Relaxed structures: NaRuBi2O6

Films of NaRuBi2O6 with (001) faces were cut to different thicknesses. Each has the bulk's composition, and bare surfaces. Indices refer to the conventional cell of the ordered crystal (P21/c). The in-plane lattice was held at the bulk's, and all atoms relaxed.

NaRuBi2O6 (P21/c), spin-polarized, not the ground state, relaxed in PBEsol:
{"group": "P2_1/c", "cell": {"a": 5.453, "b": 6.068, "c": 9.593, "beta": 123.66}, "sites": [["Bi", "4e", 0.2167, 0.5559, 0.2282], ["Na", "2a", 0, 0, 0], ["O", "4e", 0.161, 0.6587, 0.9727], ["O", "4e", 0.2415, 0.2446, 0.9077], ["O", "4e", 0.4011, 0.5795, 0.7766], ["Ru", "2d", 0.5, 0, 0.5]]}

NaRuBi2O6 (P21/c), spin-polarized, not the ground state, relaxed in r2SCAN:
{"group": "P2_1/c", "cell": {"a": 5.446, "b": 6.154, "c": 9.667, "beta": 123.74}, "sites": [["Bi", "4e", 0.2139, 0.5653, 0.2236], ["Na", "2a", 0, 0, 0], ["O", "4e", 0.1639, 0.6582, 0.978], ["O", "4e", 0.2357, 0.25, 0.4101], ["O", "4e", 0.3897, 0.5778, 0.7758], ["Ru", "2d", 0.5, 0, 0.5]]}

The (001) surface of NaRuBi2O6 (P21/c), 4.0 Å film, spin-polarized, not the ground state, relaxed in HSE06:
10
Lattice="5.4437 0 0 0 6.2488 0 0 0 16.6439" pbc="T T F"
Bi 5.233 3.241 6.625
O 1.859 2.577 6.655
O 3.663 4.49 7.461
O 4.35 2.069 8.219
Na 5.309 0 8.322
Ru 2.587 3.124 8.322
O 0.824 4.18 8.425
O 1.51 1.759 9.183
Bi 5.384 3.007 10.019
O 3.314 3.672 9.989

The (001) surface of NaRuBi2O6 (P21/c), 4.0 Å film, spin-polarized, not the ground state, relaxed in PBEsol:
10
Lattice="5.4529 0 0 0 6.0684 0 0 0 16.6439" pbc="T T F"
O 1.873 2.504 6.632
Bi 5.238 3.128 6.61
O 3.669 4.404 7.473
O 4.343 1.979 8.237
Na 5.318 0 8.322
Ru 2.591 3.034 8.322
O 0.839 4.089 8.407
O 1.513 1.664 9.171
Bi 5.398 2.94 10.034
O 3.309 3.565 10.011

The (001) surface of NaRuBi2O6 (P21/c), 4.0 Å film, spin-polarized, not the ground state, relaxed in r2SCAN:
10
Lattice="5.446 0 0 0 6.1537 0 0 0 16.6439" pbc="T T F"
O 1.863 2.537 6.633
Bi 5.23 3.189 6.605
O 3.67 4.46 7.469
O 4.352 2.022 8.221
Na 5.311 0 8.322
Ru 2.588 3.077 8.322
O 0.824 4.132 8.423
O 1.506 1.693 9.175
Bi 5.392 2.965 10.038
O 3.312 3.617 10.011

The (001) surface of NaRuBi2O6 (P21/c), 8.0 Å film, spin-polarized, not the ground state, relaxed in HSE06:
20
Lattice="5.4437 0 0 0 6.2488 0 0 0 20.6365" pbc="T T F"
O 2.043 2.571 6.551
Bi 5.167 3.418 6.677
O 3.65 4.615 7.493
O 4.331 2.136 8.16
Ru 2.524 3.12 8.193
O 0.898 4.21 8.262
Na 5.203 6.239 8.343
O 1.549 1.725 9.064
O 3.144 3.716 10.069
Bi 5.291 2.619 10.153
Bi 2.537 5.744 10.483
O 4.684 0.591 10.567
O 0.835 4.849 11.572
Na 2.625 3.115 12.293
O 1.486 1.085 12.374
Ru 5.304 6.244 12.444
O 3.497 5.26 12.476
O 4.177 1.491 13.143
Bi 2.661 0.293 13.96
O 0.342 5.696 14.085

The (001) surface of NaRuBi2O6 (P21/c), 8.0 Å film, spin-polarized, not the ground state, relaxed in PBEsol:
20
Lattice="5.4529 0 0 0 6.0684 0 0 0 20.6365" pbc="T T F"
O 1.892 2.471 6.604
Bi 5.255 3.307 6.658
O 3.608 4.503 7.533
O 4.331 2.03 8.096
Ru 2.583 3.017 8.238
Na 5.222 0.002 8.395
O 0.876 4.067 8.409
O 1.617 1.584 9.163
O 3.239 3.597 10.052
Bi 5.341 2.73 10.191
Bi 2.5 5.764 10.446
O 4.602 0.562 10.584
O 0.771 4.618 11.473
O 1.512 1.032 12.228
Na 2.619 3.036 12.241
Ru 5.258 6.051 12.399
O 3.51 5.065 12.54
O 4.233 1.468 13.103
Bi 2.587 0.273 13.978
O 0.497 5.506 14.033

The (001) surface of NaRuBi2O6 (P21/c), 8.0 Å film, spin-polarized, not the ground state, relaxed in r2SCAN:
20
Lattice="5.446 0 0 0 6.1537 0 0 0 20.6365" pbc="T T F"
O 1.928 2.534 6.575
Bi 5.206 3.381 6.67
O 3.618 4.571 7.547
O 4.335 2.078 8.117
Ru 2.545 3.056 8.228
Na 5.239 0.013 8.358
O 0.868 4.128 8.375
O 1.583 1.626 9.115
O 3.201 3.629 10.085
Bi 5.3 2.675 10.193
Bi 2.531 5.752 10.444
O 4.63 0.552 10.551
O 0.802 4.703 11.521
O 1.517 1.051 12.262
Na 2.592 3.09 12.278
Ru 5.286 6.133 12.409
O 3.496 5.155 12.519
O 4.213 1.494 13.089
Bi 2.625 0.304 13.966
O 0.457 5.611 14.061

The (001) surface of NaRuBi2O6 (P21/c), 12.0 Å film, spin-polarized, not the ground state, relaxed in HSE06:
30
Lattice="5.4437 0 0 0 6.2488 0 0 0 24.6291" pbc="T T F"
O 1.969 2.586 6.519
Bi 5.118 3.404 6.645
O 3.603 4.594 7.483
O 4.283 2.107 8.115
Ru 2.479 3.089 8.173
O 0.825 4.16 8.283
Na 5.175 6.229 8.304
O 1.513 1.69 9.019
O 3.112 3.652 10.048
Bi 5.261 2.667 10.091
O 4.703 0.555 10.53
Bi 2.498 5.71 10.535
O 0.78 4.751 11.57
O 1.478 0.988 12.224
Ru 5.241 0 12.315
Na 2.519 3.124 12.315
O 3.561 5.261 12.405
O 4.258 1.498 13.059
Bi 2.541 0.539 14.094
O 0.336 5.694 14.099
Bi 5.221 3.581 14.538
O 1.927 2.597 14.581
O 3.525 4.559 15.61
Na 5.308 0.02 16.325
O 4.214 2.088 16.346
Ru 2.559 3.16 16.456
O 0.755 4.141 16.515
O 1.436 1.655 17.146
Bi 5.364 2.845 17.984
O 3.07 3.662 18.11

The (001) surface of NaRuBi2O6 (P21/c), 12.0 Å film, spin-polarized, not the ground state, relaxed in PBEsol:
30
Lattice="5.4529 0 0 0 6.0684 0 0 0 24.6291" pbc="T T F"
O 1.876 2.453 6.601
Bi 5.236 3.282 6.661
O 3.599 4.461 7.567
O 4.318 1.981 8.076
Ru 2.571 2.96 8.246
O 0.861 4.018 8.431
Na 5.235 6.04 8.364
O 1.611 1.523 9.143
O 3.222 3.504 10.071
Bi 5.329 2.698 10.177
O 4.596 0.514 10.54
Bi 2.49 5.714 10.488
O 0.72 4.526 11.56
O 1.505 0.957 12.12
Ru 5.25 0 12.315
Na 2.524 3.034 12.315
O 3.542 5.112 12.509
O 4.327 1.543 13.069
Bi 2.557 0.354 14.141
O 0.451 5.554 14.089
Bi 5.171 3.37 14.452
O 1.825 2.564 14.558
O 3.436 4.546 15.486
O 4.186 2.051 16.198
Na 5.265 0.028 16.265
Ru 2.476 3.109 16.383
O 0.729 4.087 16.553
O 1.449 1.607 17.062
Bi 5.264 2.787 17.968
O 3.171 3.615 18.028

The (001) surface of NaRuBi2O6 (P21/c), 12.0 Å film, spin-polarized, not the ground state, relaxed in r2SCAN:
30
Lattice="5.446 0 0 0 6.1537 0 0 0 24.6291" pbc="T T F"
O 1.896 2.543 6.556
Bi 5.184 3.365 6.648
O 3.605 4.546 7.553
O 4.313 2.048 8.081
Ru 2.53 3.023 8.219
Na 5.231 6.152 8.327
O 0.836 4.091 8.39
O 1.575 1.588 9.082
Bi 5.298 2.701 10.147
O 3.184 3.566 10.084
O 4.642 0.515 10.523
Bi 2.504 5.716 10.504
O 0.753 4.615 11.575
O 1.504 0.969 12.16
Ru 5.243 0 12.315
Na 2.52 3.077 12.315
O 3.536 5.185 12.469
O 4.288 1.539 13.054
Bi 2.537 0.438 14.125
O 0.398 5.638 14.106
O 1.857 2.588 14.545
Bi 5.189 3.453 14.482
O 3.465 4.566 15.547
O 4.205 2.062 16.239
Na 5.256 0.002 16.302
Ru 2.511 3.13 16.41
O 0.728 4.106 16.548
O 1.436 1.608 17.076
Bi 5.303 2.789 17.981
O 3.144 3.611 18.073

The (001) surface of NaRuBi2O6 (P21/c), 16.0 Å film, spin-polarized, not the ground state, relaxed in PBEsol:
40
Lattice="5.4529 0 0 0 6.0684 0 0 0 28.6216" pbc="T T F"
O 1.874 2.47 6.601
Bi 5.236 3.3 6.662
O 3.595 4.479 7.566
O 4.316 2.001 8.075
Ru 2.57 2.979 8.246
O 0.861 4.037 8.431
Na 5.232 6.059 8.364
O 1.61 1.54 9.142
O 3.222 3.523 10.069
Bi 5.327 2.72 10.184
O 4.593 0.534 10.537
Bi 2.485 5.738 10.48
O 0.72 4.554 11.56
O 1.503 0.983 12.105
Ru 5.249 0.03 12.317
Na 2.525 3.054 12.296
O 3.543 5.13 12.516
O 4.329 1.578 13.052
Bi 2.555 0.366 14.124
O 0.441 5.608 14.097
O 1.812 2.574 14.525
Bi 5.151 3.4 14.498
O 3.377 4.612 15.57
O 4.163 2.096 16.105
Na 5.181 0.02 16.325
Ru 2.457 3.065 16.305
O 0.75 4.017 16.517
O 1.533 1.52 17.062
Bi 5.22 2.704 18.141
O 3.113 3.568 18.084
Bi 2.379 5.754 18.437
O 4.484 0.489 18.553
O 0.643 4.574 19.479
O 1.392 1.002 20.191
Na 2.474 3.025 20.257
Ru 5.136 6.013 20.376
O 3.389 5.035 20.547
O 4.111 1.445 21.056
Bi 2.469 0.266 21.959
O 0.379 5.504 22.02

The (001) surface of NaRuBi2O6 (P21/c), 16.0 Å film, spin-polarized, not the ground state, relaxed in r2SCAN:
40
Lattice="5.446 0 0 0 6.1537 0 0 0 28.6216" pbc="T T F"
O 1.895 2.554 6.549
Bi 5.183 3.38 6.644
O 3.602 4.557 7.55
O 4.313 2.059 8.07
Ru 2.528 3.03 8.212
Na 5.229 0.011 8.317
O 0.836 4.1 8.388
O 1.578 1.592 9.072
Bi 5.29 2.713 10.147
O 3.187 3.573 10.077
O 4.628 0.521 10.506
Bi 2.494 5.728 10.479
O 0.747 4.631 11.562
O 1.497 0.983 12.131
Ru 5.238 0.019 12.302
Na 2.511 3.084 12.292
O 3.522 5.195 12.466
O 4.282 1.557 13.024
Bi 2.543 0.414 14.083
O 0.386 5.682 14.101
O 1.864 2.605 14.521
Bi 5.153 3.491 14.539
O 3.414 4.634 15.598
O 4.174 2.119 16.155
Na 5.185 0.007 16.33
Ru 2.458 3.096 16.32
O 0.753 4.059 16.491
O 1.503 1.554 17.06
Bi 5.202 2.652 18.143
O 3.068 3.598 18.116
O 4.509 0.496 18.545
Bi 2.406 5.79 18.475
O 0.672 4.669 19.55
O 1.414 1.023 20.234
Na 2.467 3.088 20.304
Ru 5.168 6.107 20.409
O 3.383 5.136 20.552
O 4.094 1.48 21.072
Bi 2.513 0.303 21.978
O 0.355 5.631 22.073
